Relaxed structures from a DFT study of an adatom of Sb on free-standing monolayer 1T-HfSe2

They can include metastable forms and reference structures, such as a clean host or a free molecule. Learned potentials proposed many of the starting structures, and made any amorphous part.

A slab (Hf36SbSe72, charge +2, net moment 1 μB), relaxed in r2SCAN+rVV10:
109
Lattice="22.5286 0 0 -11.2643 19.5103 0 0 0 19" pbc="T T F"
Se 1.917 1.095 7.05
Se 5.695 1.13 7.096
Se 9.395 1.098 7.149
Se 13.137 1.098 7.15
Se 16.836 1.13 7.096
Se 20.614 1.096 7.05
Se 0.001 4.347 7.073
Se 3.789 4.349 7.101
Se 7.53 4.341 7.147
Se 15.001 4.341 7.148
Se 18.742 4.349 7.102
Se -1.884 7.597 7.091
Se 1.886 7.597 7.091
Se 5.65 7.583 7.12
Se 9.395 7.569 7.144
Se 13.136 7.569 7.144
Se 16.882 7.583 7.121
Se -3.76 10.843 7.105
Se 3.762 10.843 7.104
Se 7.516 10.814 7.117
Se 11.266 10.79 7.12
Se 15.015 10.814 7.117
Se 0.001 10.85 7.096
Se 9.394 13.999 7.062
Se 13.137 14 7.062
Se -5.637 14.097 7.104
Se -1.878 14.101 7.104
Se 1.88 14.101 7.104
Se 5.639 14.097 7.104
Se 11.266 17.323 7.064
Se -3.756 17.361 7.126
Se 0.001 17.359 7.13
Se 3.759 17.362 7.127
Se 11.266 4.334 7.164
Se -7.552 17.381 7.156
Se 7.553 17.381 7.156
Hf 0 0.064 8.453
Hf 9.401 16.098 8.545
Hf 13.127 16.099 8.546
Hf 3.893 0.109 8.581
Hf 18.636 0.109 8.582
Hf -1.898 3.308 8.618
Hf 1.899 3.309 8.616
Hf 0.001 6.533 8.634
Hf 11.265 0.001 8.703
Hf 5.669 3.314 8.711
Hf 9.399 3.259 8.732
Hf 13.131 3.26 8.732
Hf 16.861 3.315 8.712
Hf -3.752 6.533 8.658
Hf 3.754 6.533 8.657
Hf 7.52 6.514 8.706
Hf 11.265 6.493 8.726
Hf 15.01 6.515 8.707
Hf -5.619 9.749 8.669
Hf 5.622 9.748 8.668
Hf 9.38 9.72 8.7
Hf 13.151 9.721 8.7
Hf -1.872 9.77 8.652
Hf 1.874 9.77 8.652
Hf 11.265 12.901 8.68
Hf -7.474 12.96 8.667
Hf -3.744 13.009 8.656
Hf 0.001 13.009 8.662
Hf 3.746 13.009 8.656
Hf 7.475 12.96 8.667
Hf -1.873 16.249 8.667
Hf 1.875 16.249 8.667
Hf -5.627 16.252 8.664
Hf 5.627 16.252 8.665
Hf -3.7 19.506 8.714
Hf 3.701 19.507 8.715
Se 0.001 2.136 10.135
Se 3.738 2.172 10.202
Se 18.793 2.172 10.203
Se -1.864 5.414 10.201
Se 1.867 5.414 10.2
Se -3.74 8.676 10.225
Se 0.001 8.671 10.208
Se 3.743 8.676 10.224
Se -5.621 11.925 10.229
Se -1.877 11.928 10.218
Se 1.879 11.928 10.218
Se 5.624 11.925 10.229
Se 9.38 11.915 10.235
Se 13.151 11.916 10.236
Se -7.541 15.168 10.189
Se -3.767 15.179 10.224
Se 0.001 15.174 10.227
Se 3.769 15.178 10.225
Se 7.544 15.167 10.188
Se 11.265 15.155 10.177
Se -9.393 18.374 10.18
Se -5.661 18.448 10.211
Se 5.664 18.448 10.212
Se 9.395 18.374 10.179
Se 7.503 2.171 10.263
Se 11.265 2.159 10.28
Se 15.028 2.171 10.264
Se 5.614 5.439 10.255
Se 9.381 5.426 10.279
Se 13.15 5.426 10.28
Se 16.917 5.439 10.256
Se 7.495 8.677 10.254
Se 11.265 8.673 10.265
Se 15.036 8.677 10.255
Se -1.875 18.412 10.261
Se 1.878 18.412 10.261
Sb 11.265 18.692 11.95

A slab (Hf36SbSe72, charge +2, net moment 1 μB), relaxed in r2SCAN+rVV10:
109
Lattice="22.5286 0 0 -11.2643 19.5103 0 0 0 19" pbc="T T F"
Se 1.867 1.081 7.303
Se 5.672 1.124 7.268
Se 9.395 1.099 7.283
Se 13.14 1.098 7.29
Se 16.858 1.123 7.279
Se 20.66 1.081 7.308
Se 0 4.292 7.327
Se 7.525 4.345 7.3
Se 11.267 4.343 7.301
Se 15.008 4.343 7.306
Se 3.806 4.353 7.277
Se 18.723 4.352 7.281
Se -1.88 7.577 7.28
Se 1.882 7.579 7.281
Se 5.646 7.586 7.291
Se 9.394 7.582 7.3
Se 13.138 7.581 7.301
Se 16.886 7.583 7.291
Se -3.758 10.833 7.269
Se 0.002 10.836 7.263
Se 3.761 10.835 7.275
Se 7.517 10.827 7.288
Se 11.265 10.819 7.295
Se 15.013 10.824 7.282
Se 9.398 14.037 7.269
Se 13.129 14.036 7.262
Se -5.64 14.091 7.263
Se -1.876 14.091 7.255
Se 1.882 14.092 7.262
Se 5.642 14.092 7.277
Se -7.551 17.369 7.313
Se -3.758 17.352 7.265
Se 0.004 17.35 7.268
Se 3.762 17.352 7.277
Se 7.549 17.368 7.325
Se 11.263 17.356 7.299
Hf 0.001 0.001 8.765
Hf 3.868 0.069 8.777
Hf 18.661 0.071 8.788
Hf 1.992 3.315 8.788
Hf 20.537 3.316 8.79
Hf 0.001 6.522 8.837
Hf -5.627 9.757 8.835
Hf -1.871 9.766 8.822
Hf 1.873 9.767 8.825
Hf 5.628 9.757 8.84
Hf -7.476 12.97 8.836
Hf -3.742 13.006 8.811
Hf 0.001 13.007 8.819
Hf 3.744 13.007 8.823
Hf 7.478 12.971 8.847
Hf 9.392 16.124 8.779
Hf 13.138 16.124 8.771
Hf -5.617 16.25 8.817
Hf -1.869 16.248 8.811
Hf 1.872 16.248 8.82
Hf 5.618 16.25 8.833
Hf -3.707 19.5 8.839
Hf 0.001 19.506 8.834
Hf 5.702 3.293 8.885
Hf 9.408 3.258 8.864
Hf 13.121 3.258 8.869
Hf 16.826 3.293 8.894
Hf -3.767 6.549 8.854
Hf 3.769 6.549 8.853
Hf 7.526 6.518 8.867
Hf 11.265 6.503 8.874
Hf 15.004 6.518 8.869
Hf 9.382 9.732 8.864
Hf 13.148 9.733 8.862
Hf 11.265 12.922 8.878
Hf 3.709 19.5 8.853
Se 3.766 2.17 10.397
Se 7.525 2.158 10.415
Se 11.264 2.154 10.417
Se 15.005 2.159 10.425
Se 18.767 2.172 10.404
Se -1.886 5.42 10.392
Se 1.89 5.42 10.39
Se 5.635 5.434 10.421
Se 9.389 5.419 10.425
Se 13.141 5.421 10.427
Se 16.897 5.437 10.426
Se -3.745 8.687 10.403
Se 0 8.673 10.39
Se 3.747 8.685 10.405
Se 7.501 8.678 10.419
Se 11.267 8.672 10.423
Se 15.031 8.681 10.417
Se -5.616 11.928 10.393
Se -1.876 11.928 10.379
Se 1.874 11.927 10.384
Se 5.619 11.926 10.403
Se 9.377 11.916 10.416
Se 13.158 11.917 10.411
Se -7.514 15.166 10.372
Se -3.756 15.176 10.374
Se -0.002 15.173 10.378
Se 3.755 15.175 10.387
Se 7.518 15.165 10.384
Se 11.268 15.163 10.389
Se -5.626 18.434 10.375
Se -1.872 18.411 10.394
Se 1.87 18.411 10.401
Se 5.629 18.435 10.389
Se 0.002 2.326 10.462
Se -9.248 18.343 10.451
Se 9.254 18.344 10.459
Sb -11.261 19.504 11.745

A slab (Hf36SbSe72, net moment 1 μB), relaxed in r2SCAN+rVV10:
109
Lattice="22.5286 0 0 -11.2643 19.5103 0 0 0 19" pbc="T T F"
Se 9.383 1.085 7.012
Se 13.148 1.085 7.012
Se 3.792 4.32 7.033
Se 7.503 4.322 7.028
Se 11.265 4.332 7.006
Se 15.028 4.322 7.027
Se 18.741 4.318 7.035
Se -1.872 7.563 7.003
Se 1.874 7.564 7.003
Se 5.64 7.579 6.995
Se 9.391 7.584 6.996
Se 13.14 7.584 6.995
Se 16.891 7.578 6.994
Se -3.757 10.837 6.97
Se 0.001 10.831 6.965
Se 3.759 10.838 6.971
Se 7.517 10.846 6.986
Se 15.014 10.846 6.984
Se 11.265 10.858 7
Se -5.641 14.106 6.995
Se -1.88 14.093 6.97
Se 1.882 14.093 6.971
Se 5.643 14.106 6.996
Se 9.395 14.118 7.036
Se 13.135 14.118 7.036
Se -3.768 17.344 7.006
Se 0.001 17.344 6.984
Se 3.77 17.344 7.007
Se 5.615 1.082 7.067
Se 16.916 1.08 7.068
Se 0 4.269 7.128
Se -7.529 17.36 7.055
Se 7.53 17.36 7.056
Se 1.771 1.02 7.275
Se 20.759 1.02 7.276
Se 11.264 17.484 7.25
Hf -5.642 9.77 8.53
Hf -1.877 9.759 8.524
Hf 1.879 9.76 8.525
Hf 5.644 9.77 8.531
Hf 9.389 9.762 8.545
Hf 13.143 9.762 8.544
Hf -3.757 13.007 8.53
Hf 0.001 13.007 8.519
Hf 3.758 13.007 8.531
Hf -1.878 16.252 8.539
Hf 1.879 16.252 8.54
Hf 0.001 19.5 8.549
Hf 5.68 3.246 8.636
Hf 9.401 3.249 8.569
Hf 13.13 3.249 8.569
Hf 16.852 3.245 8.634
Hf 2.002 3.281 8.585
Hf 20.53 3.279 8.591
Hf -3.769 6.537 8.575
Hf 0.001 6.505 8.596
Hf 3.771 6.538 8.575
Hf 7.52 6.512 8.563
Hf 11.266 6.512 8.56
Hf 15.012 6.512 8.562
Hf -7.512 13.021 8.556
Hf 7.513 13.02 8.557
Hf 11.265 13.009 8.589
Hf -5.641 16.254 8.585
Hf 5.642 16.253 8.585
Hf 9.402 16.26 8.628
Hf 13.127 16.262 8.627
Hf -7.497 19.502 8.649
Hf -3.749 19.492 8.573
Hf 3.752 19.491 8.573
Hf 7.5 19.501 8.651
Hf 0 0.007 9.124
Se 11.265 2.157 10.125
Se 5.65 5.445 10.136
Se 9.395 5.424 10.119
Se 13.137 5.424 10.118
Se 16.881 5.445 10.136
Se -1.912 5.475 10.146
Se 1.915 5.475 10.145
Se -3.756 8.698 10.101
Se 0.001 8.697 10.103
Se 3.758 8.699 10.102
Se 7.51 8.683 10.104
Se 11.266 8.677 10.106
Se 15.021 8.683 10.103
Se -5.618 11.916 10.095
Se -1.872 11.922 10.08
Se 1.873 11.922 10.081
Se 5.62 11.916 10.097
Se 9.378 11.91 10.118
Se 13.153 11.911 10.117
Se -3.736 15.157 10.104
Se 0.001 15.161 10.089
Se 3.737 15.157 10.105
Se -1.861 18.408 10.113
Se 1.863 18.408 10.114
Se 3.785 2.189 10.213
Se 7.541 2.155 10.152
Se 14.99 2.155 10.152
Se 18.743 2.189 10.215
Se -7.474 15.134 10.152
Se 7.475 15.134 10.152
Se 11.265 15.135 10.19
Se -5.577 18.404 10.166
Se 5.579 18.404 10.166
Se 0.003 2.515 10.304
Se -9.178 18.295 10.319
Se 9.181 18.294 10.319
Sb 0.011 0.639 12.035

A slab (Hf36SbSe72, net moment 3 μB), relaxed in r2SCAN+rVV10:
109
Lattice="22.5286 0 0 -11.2643 19.5103 0 0 0 19" pbc="T T F"
Se 16.89 1.091 6.439
Se 20.661 1.091 6.44
Se 5.631 14.08 6.44
Se 9.391 14.08 6.44
Se 3.745 17.346 6.44
Se 7.511 17.342 6.422
Se 11.276 17.346 6.44
Se 1.881 1.085 6.454
Se 5.635 1.085 6.461
Se 9.387 1.085 6.461
Se 13.141 1.085 6.454
Se 0.004 4.339 6.457
Se 3.757 4.336 6.461
Se 7.511 4.336 6.462
Se 11.264 4.336 6.46
Se 15.018 4.339 6.456
Se 18.775 4.34 6.454
Se -1.875 7.589 6.461
Se 1.879 7.587 6.462
Se 5.634 7.586 6.461
Se 9.388 7.586 6.461
Se 13.143 7.587 6.461
Se 16.898 7.589 6.461
Se -3.753 10.839 6.463
Se 0.001 10.839 6.462
Se 3.755 10.836 6.458
Se 7.511 10.837 6.455
Se 11.267 10.836 6.457
Se 15.021 10.838 6.461
Se -5.629 14.091 6.461
Se -1.877 14.091 6.462
Se 1.876 14.089 6.455
Se 13.146 14.089 6.454
Se -7.504 17.343 6.457
Se -3.753 17.343 6.461
Se -0.002 17.343 6.457
Hf -0.001 -0.001 8.006
Hf 3.755 0 8.014
Hf 7.511 0 8.018
Hf 11.266 0 8.014
Hf 15.021 -0.001 8.006
Hf 18.775 0 7.975
Hf -1.876 3.251 8.008
Hf 1.878 3.251 8.014
Hf 5.634 3.252 8.019
Hf 9.389 3.252 8.018
Hf 13.144 3.251 8.013
Hf 16.9 3.25 8.007
Hf -3.753 6.503 8.016
Hf 0.002 6.503 8.018
Hf 3.756 6.503 8.019
Hf 7.511 6.504 8.019
Hf 11.266 6.504 8.018
Hf 15.021 6.503 8.017
Hf -5.631 9.755 8.019
Hf -1.876 9.755 8.019
Hf 1.879 9.756 8.018
Hf 5.634 9.756 8.014
Hf 9.388 9.756 8.014
Hf 13.143 9.755 8.017
Hf -7.508 13.007 8.016
Hf -3.753 13.007 8.019
Hf 0.001 13.007 8.017
Hf 3.756 13.009 8.008
Hf 7.51 13.008 8.007
Hf 11.266 13.008 8.008
Hf -9.387 16.258 8.008
Hf -5.631 16.259 8.018
Hf -1.876 16.259 8.018
Hf 1.879 16.258 8.008
Hf 5.633 16.259 7.975
Hf 9.388 16.257 7.975
Se 7.511 15.191 9.545
Se 5.647 18.419 9.545
Se 9.374 18.419 9.545
Se -0.002 2.164 9.566
Se 3.754 2.167 9.572
Se 7.511 2.168 9.575
Se 11.268 2.167 9.572
Se 15.024 2.164 9.565
Se 18.775 2.155 9.556
Se -1.877 5.415 9.57
Se 1.878 5.418 9.573
Se 5.633 5.42 9.575
Se 9.389 5.42 9.575
Se 13.144 5.418 9.573
Se 16.899 5.415 9.57
Se -3.753 8.67 9.575
Se 0.002 8.671 9.575
Se 3.758 8.673 9.574
Se 7.511 8.674 9.573
Se 11.265 8.673 9.573
Se 15.02 8.671 9.574
Se -5.632 11.924 9.575
Se -1.875 11.924 9.575
Se 1.883 11.926 9.571
Se 5.636 11.929 9.566
Se 9.386 11.928 9.566
Se 13.139 11.926 9.57
Se -7.513 15.177 9.57
Se -3.753 15.176 9.575
Se 0.006 15.177 9.571
Se 3.768 15.182 9.557
Se 11.255 15.181 9.556
Se -9.391 18.425 9.566
Se -5.633 18.427 9.573
Se -1.874 18.427 9.573
Se 1.885 18.426 9.566
Sb 7.499 17.344 12.578

A slab (Hf36SbSe72, net moment 1 μB), relaxed in r2SCAN+rVV10:
109
Lattice="22.5286 0 0 -11.2643 19.5103 0 0 0 19" pbc="T T F"
Se 1.948 1.124 6.724
Se 16.822 1.124 6.719
Se 9.384 14.006 6.717
Se 5.649 1.095 6.801
Se 9.384 1.091 6.801
Se 13.12 1.094 6.798
Se 20.652 1.072 6.759
Se 0.012 4.341 6.776
Se 3.773 4.344 6.8
Se 7.513 4.337 6.817
Se 11.256 4.337 6.815
Se 14.997 4.344 6.798
Se 18.759 4.341 6.774
Se -1.879 7.588 6.778
Se 1.884 7.586 6.796
Se 5.637 7.581 6.801
Se 9.384 7.578 6.815
Se 13.132 7.581 6.8
Se 16.886 7.586 6.794
Se -3.758 10.837 6.79
Se -0.002 10.836 6.79
Se 3.756 10.829 6.794
Se 7.508 10.814 6.797
Se 11.261 10.815 6.797
Se 15.014 10.83 6.794
Se -5.632 14.088 6.778
Se -1.88 14.09 6.79
Se 1.872 14.087 6.777
Se 5.629 14.072 6.771
Se 13.14 14.075 6.773
Se -7.498 17.35 6.776
Se -3.752 17.348 6.796
Se -0.008 17.348 6.795
Se 3.738 17.349 6.771
Se 7.512 17.344 6.751
Se 11.255 17.348 6.759
Hf 0.125 0.072 8.21
Hf 18.65 0.067 8.203
Hf 9.384 16.117 8.202
Hf 14.971 -0.002 8.347
Hf -1.879 3.259 8.304
Hf 16.872 3.288 8.347
Hf -3.755 6.509 8.337
Hf -0.005 6.51 8.338
Hf -5.631 9.755 8.348
Hf -1.88 9.755 8.347
Hf 1.872 9.756 8.348
Hf -7.505 13.003 8.336
Hf -3.755 13.004 8.347
Hf -0.005 13.004 8.346
Hf 3.745 13.004 8.335
Hf 7.485 12.966 8.345
Hf 11.284 12.966 8.346
Hf -9.381 16.252 8.303
Hf -5.629 16.25 8.337
Hf -1.879 16.253 8.349
Hf 1.87 16.251 8.335
Hf 5.622 16.252 8.297
Hf 3.8 -0.001 8.352
Hf 7.52 -0.001 8.362
Hf 11.25 -0.001 8.361
Hf 1.899 3.291 8.352
Hf 5.643 3.257 8.373
Hf 9.385 3.254 8.379
Hf 13.128 3.257 8.371
Hf 3.76 6.513 8.362
Hf 7.511 6.5 8.379
Hf 11.259 6.5 8.378
Hf 15.01 6.512 8.359
Hf 5.625 9.743 8.36
Hf 9.385 9.74 8.37
Hf 13.145 9.743 8.359
Se 9.384 18.424 9.736
Se -0.002 2.144 9.857
Se 18.771 2.141 9.853
Se 3.75 2.165 9.908
Se 7.508 2.16 9.929
Se 11.264 2.16 9.928
Se 15.021 2.164 9.904
Se -1.88 5.4 9.887
Se 1.868 5.42 9.919
Se 5.625 5.421 9.929
Se 9.386 5.418 9.943
Se 13.145 5.42 9.927
Se 16.902 5.418 9.916
Se -3.755 8.666 9.903
Se -0.005 8.666 9.903
Se 3.746 8.675 9.918
Se 7.503 8.674 9.927
Se 11.267 8.674 9.927
Se 15.024 8.674 9.916
Se -5.636 11.925 9.903
Se -1.879 11.921 9.909
Se 1.877 11.925 9.902
Se 5.626 11.929 9.915
Se 9.384 11.926 9.903
Se 13.143 11.928 9.915
Se -7.527 15.181 9.886
Se -3.761 15.172 9.903
Se 0.002 15.173 9.902
Se 3.768 15.182 9.883
Se 7.527 15.187 9.851
Se 11.24 15.186 9.852
Se -9.409 18.435 9.857
Se -5.636 18.417 9.919
Se -1.879 18.416 9.918
Se 1.879 18.417 9.916
Se 5.652 18.435 9.852
Sb 9.289 18.359 12.283

A slab (Hf36SbSe72, net moment 1 μB), relaxed in r2SCAN+rVV10:
109
Lattice="22.5286 0 0 -11.2643 19.5103 0 0 0 19" pbc="T T F"
Se 5.622 1.107 7.122
Se 9.383 1.095 7.083
Se 13.147 1.094 7.082
Se 16.91 1.103 7.123
Se 0.001 4.319 7.134
Se 3.741 4.323 7.136
Se 7.498 4.338 7.107
Se 11.265 4.344 7.094
Se 15.032 4.336 7.105
Se 18.79 4.322 7.134
Se -1.872 7.578 7.087
Se 1.873 7.578 7.088
Se 5.634 7.583 7.092
Se 9.391 7.592 7.102
Se 13.139 7.592 7.102
Se 16.895 7.583 7.09
Se -3.759 10.84 7.068
Se 0.001 10.839 7.06
Se 3.76 10.84 7.069
Se 7.519 10.839 7.1
Se 15.01 10.838 7.098
Se 11.264 10.857 7.129
Se -5.646 14.107 7.093
Se -1.882 14.1 7.058
Se 1.883 14.1 7.058
Se 5.647 14.107 7.094
Se 9.407 14.088 7.147
Se 13.122 14.084 7.143
Se 3.776 17.349 7.085
Se -3.774 17.35 7.085
Se 0.001 17.351 7.061
Se -7.554 17.368 7.175
Se 7.553 17.366 7.169
Se 1.77 1.032 7.316
Se 20.762 1.031 7.314
Se 11.265 17.46 7.363
Hf 11.267 0.005 8.625
Hf 9.391 3.249 8.648
Hf 13.141 3.249 8.646
Hf -5.623 9.75 8.633
Hf -1.874 9.76 8.623
Hf 1.875 9.761 8.624
Hf 5.623 9.752 8.635
Hf -3.747 13.013 8.618
Hf 0.001 13.014 8.608
Hf 3.748 13.014 8.619
Hf -1.874 16.268 8.621
Hf 1.876 16.269 8.621
Hf 7.518 0 8.655
Hf 15.017 0 8.653
Hf 3.784 0.063 8.68
Hf 18.755 0.056 8.682
Hf -1.877 3.26 8.72
Hf 1.877 3.261 8.721
Hf 5.64 3.274 8.698
Hf 16.891 3.27 8.695
Hf -3.745 6.508 8.651
Hf 0 6.504 8.665
Hf 3.746 6.51 8.652
Hf 7.511 6.507 8.656
Hf 11.266 6.498 8.662
Hf 15.02 6.505 8.654
Hf 9.381 9.743 8.668
Hf 13.148 9.743 8.668
Hf -7.483 12.992 8.665
Hf 7.484 12.995 8.665
Hf 11.262 12.967 8.738
Hf 9.383 16.191 8.703
Hf 13.143 16.181 8.697
Hf -5.625 16.271 8.679
Hf 5.627 16.273 8.679
Hf 0.001 0.012 9.14
Se 7.528 2.17 10.219
Se 11.266 2.164 10.2
Se 15.003 2.169 10.218
Se 5.633 5.444 10.226
Se 9.387 5.42 10.211
Se 13.144 5.42 10.21
Se 16.896 5.443 10.224
Se -1.886 5.471 10.241
Se 1.887 5.472 10.242
Se -3.747 8.69 10.195
Se 0 8.697 10.192
Se 3.748 8.69 10.196
Se 7.498 8.676 10.212
Se 11.265 8.667 10.221
Se 15.032 8.675 10.211
Se -5.606 11.916 10.198
Se -1.871 11.932 10.173
Se 1.871 11.933 10.174
Se 5.607 11.918 10.199
Se 9.365 11.907 10.242
Se 13.164 11.906 10.241
Se -7.468 15.128 10.243
Se 7.468 15.13 10.245
Se -3.733 15.167 10.193
Se 0 15.174 10.172
Se 3.734 15.168 10.193
Se -5.574 18.426 10.232
Se -1.86 18.419 10.191
Se 1.862 18.42 10.19
Se 5.576 18.425 10.233
Se 3.783 2.189 10.282
Se 18.747 2.188 10.28
Se 11.265 15.157 10.299
Se 0 2.378 10.381
Se -9.083 18.281 10.42
Se 9.091 18.286 10.421
Sb 11.295 18.774 11.942

A slab (Hf36SbSe72, charge +1), relaxed in r2SCAN+rVV10:
109
Lattice="22.5286 0 0 -11.2643 19.5103 0 0 0 19" pbc="T T F"
Se 9.365 1.082 7.129
Se 13.159 1.084 7.121
Se 16.919 1.11 7.149
Se 0.003 4.343 7.092
Se 3.767 4.333 7.129
Se 7.498 4.317 7.132
Se 11.263 4.32 7.119
Se 15.031 4.321 7.128
Se 18.766 4.337 7.125
Se -1.879 7.6 7.071
Se 1.88 7.597 7.067
Se 5.643 7.579 7.082
Se 9.391 7.562 7.095
Se 13.141 7.564 7.099
Se 16.888 7.585 7.09
Se 7.518 10.823 7.078
Se 11.268 10.805 7.093
Se 15.016 10.827 7.093
Se -3.762 10.855 7.075
Se -0.002 10.859 7.058
Se 3.761 10.851 7.059
Se 9.407 14.033 7.083
Se 13.132 14.035 7.095
Se -5.646 14.117 7.113
Se -1.888 14.112 7.078
Se 1.883 14.111 7.066
Se 5.649 14.114 7.088
Se -3.788 17.363 7.14
Se -0.004 17.357 7.097
Se 3.785 17.364 7.119
Se 5.612 1.106 7.166
Se -7.565 17.39 7.235
Se 7.572 17.391 7.214
Se 1.801 1.043 7.304
Se 20.737 1.044 7.297
Se 11.27 17.459 7.309
Hf -3.744 6.528 8.641
Hf 0.001 6.534 8.634
Hf 3.746 6.529 8.638
Hf -5.619 9.748 8.635
Hf 5.622 9.748 8.62
Hf 9.377 9.719 8.649
Hf -1.874 9.773 8.62
Hf 1.876 9.773 8.612
Hf -3.748 13.012 8.641
Hf 0.001 13.016 8.622
Hf 3.75 13.013 8.619
Hf 7.48 12.967 8.646
Hf 9.424 16.114 8.613
Hf 13.107 16.114 8.627
Hf -1.879 16.257 8.648
Hf 1.882 16.257 8.635
Hf 11.265 0.003 8.66
Hf 3.819 0.097 8.718
Hf 18.712 0.097 8.698
Hf -1.879 3.307 8.679
Hf 1.882 3.308 8.683
Hf 5.645 3.298 8.739
Hf 9.391 3.254 8.69
Hf 13.139 3.254 8.684
Hf 16.885 3.297 8.73
Hf 7.512 6.507 8.661
Hf 11.265 6.489 8.671
Hf 15.019 6.507 8.663
Hf 13.154 9.719 8.657
Hf 11.265 12.903 8.687
Hf -7.478 12.967 8.667
Hf -5.643 16.252 8.716
Hf 5.646 16.253 8.688
Hf -3.73 19.504 8.724
Hf 3.733 19.504 8.706
Hf 0.002 0.109 9.062
Se 11.267 2.159 10.234
Se 9.383 5.427 10.23
Se 13.147 5.424 10.229
Se -1.877 5.489 10.22
Se 1.881 5.492 10.22
Se 5.621 5.464 10.239
Se 16.91 5.458 10.238
Se -3.742 8.696 10.195
Se 0.004 8.704 10.18
Se 3.747 8.7 10.186
Se 7.495 8.675 10.206
Se 11.263 8.66 10.214
Se 15.033 8.671 10.215
Se -5.612 11.911 10.211
Se -1.868 11.934 10.187
Se 1.878 11.936 10.177
Se 5.615 11.914 10.191
Se 9.37 11.886 10.213
Se 13.153 11.885 10.223
Se -7.514 15.116 10.236
Se 7.512 15.116 10.214
Se 11.26 15.091 10.244
Se -3.742 15.166 10.225
Se 0.006 15.176 10.192
Se 3.75 15.166 10.204
Se -1.861 18.415 10.239
Se 1.871 18.414 10.228
Se 3.753 2.21 10.298
Se 7.52 2.178 10.262
Se 15.012 2.173 10.25
Se 18.777 2.204 10.286
Se 0 2.44 10.335
Se -5.629 18.433 10.277
Se 5.632 18.43 10.254
Se -9.274 18.22 10.407
Se 9.267 18.218 10.394
Sb 11.254 18.856 11.942

A slab (Hf36SbSe72, charge +1, net moment 2 μB), relaxed in r2SCAN+rVV10:
109
Lattice="22.5286 0 0 -11.2643 19.5103 0 0 0 19" pbc="T T F"
Se 1.864 1.075 6.734
Se 5.688 1.13 6.715
Se 20.564 1.13 6.711
Se 13.126 14.014 6.71
Se 9.373 14.081 6.747
Se -7.536 17.356 6.734
Se 7.482 17.358 6.747
Se 11.259 17.353 6.727
Se 9.388 1.1 6.777
Se 13.126 1.099 6.782
Se 16.863 1.101 6.774
Se -0.029 4.345 6.751
Se 3.753 4.346 6.753
Se 7.512 4.35 6.777
Se 11.255 4.344 6.793
Se 14.997 4.344 6.792
Se 18.739 4.35 6.775
Se -1.903 7.591 6.769
Se 1.862 7.594 6.755
Se 5.626 7.591 6.769
Se 9.38 7.587 6.782
Se 13.126 7.585 6.792
Se 16.872 7.587 6.782
Se -3.776 10.836 6.768
Se -0.017 10.843 6.76
Se 3.74 10.843 6.759
Se 7.499 10.836 6.766
Se 11.25 10.823 6.773
Se 15.002 10.824 6.774
Se -5.65 14.082 6.751
Se -1.892 14.095 6.754
Se 1.861 14.097 6.759
Se 5.614 14.095 6.751
Se -3.759 17.358 6.752
Se -0.012 17.356 6.768
Se 3.734 17.356 6.766
Hf 3.858 0.073 8.186
Hf 22.397 0.07 8.18
Hf 13.125 16.131 8.181
Hf 7.543 0.004 8.33
Hf 11.263 0.005 8.336
Hf 14.99 0.005 8.334
Hf 18.71 0.004 8.325
Hf 1.862 3.269 8.282
Hf 5.64 3.299 8.33
Hf 16.868 3.264 8.348
Hf 20.613 3.298 8.327
Hf -0.012 6.519 8.31
Hf 3.735 6.519 8.311
Hf 7.501 6.52 8.337
Hf 18.751 6.52 8.336
Hf 9.365 9.749 8.334
Hf 13.126 9.746 8.348
Hf 16.887 9.748 8.336
Hf -1.889 9.763 8.32
Hf 1.862 9.764 8.316
Hf 5.612 9.763 8.318
Hf -3.76 13.01 8.309
Hf -0.012 13.01 8.316
Hf 3.735 13.01 8.314
Hf 7.483 13.01 8.306
Hf 11.224 12.971 8.324
Hf 15.028 12.971 8.326
Hf -5.637 16.257 8.281
Hf -1.886 16.255 8.31
Hf 1.862 16.259 8.318
Hf 5.609 16.255 8.306
Hf 9.36 16.257 8.276
Hf 9.384 3.264 8.351
Hf 13.126 3.261 8.356
Hf 11.252 6.507 8.355
Hf 15 6.506 8.355
Se -9.405 18.431 9.729
Se -0.015 2.146 9.83
Se 3.738 2.148 9.833
Se -7.547 15.194 9.83
Se 11.268 15.194 9.828
Se -5.67 18.442 9.833
Se 9.394 18.441 9.828
Se 7.49 2.17 9.884
Se 11.249 2.166 9.905
Se 15.004 2.166 9.903
Se 18.762 2.169 9.881
Se -1.885 5.427 9.885
Se 1.861 5.41 9.861
Se 5.608 5.429 9.887
Se 9.366 5.428 9.905
Se 13.126 5.425 9.914
Se 16.886 5.427 9.904
Se -3.764 8.681 9.892
Se -0.013 8.674 9.875
Se 3.736 8.675 9.875
Se 7.487 8.682 9.892
Se 11.243 8.68 9.903
Se 15.008 8.68 9.904
Se -5.641 11.934 9.885
Se -1.894 11.932 9.874
Se 1.862 11.929 9.875
Se 5.617 11.933 9.872
Se 9.364 11.935 9.883
Se 13.125 11.934 9.88
Se -3.783 15.187 9.86
Se -0.019 15.178 9.874
Se 3.743 15.178 9.872
Se 7.506 15.187 9.856
Se -1.893 18.421 9.887
Se 1.863 18.422 9.891
Se 5.618 18.421 9.883
Sb -9.462 18.396 12.29
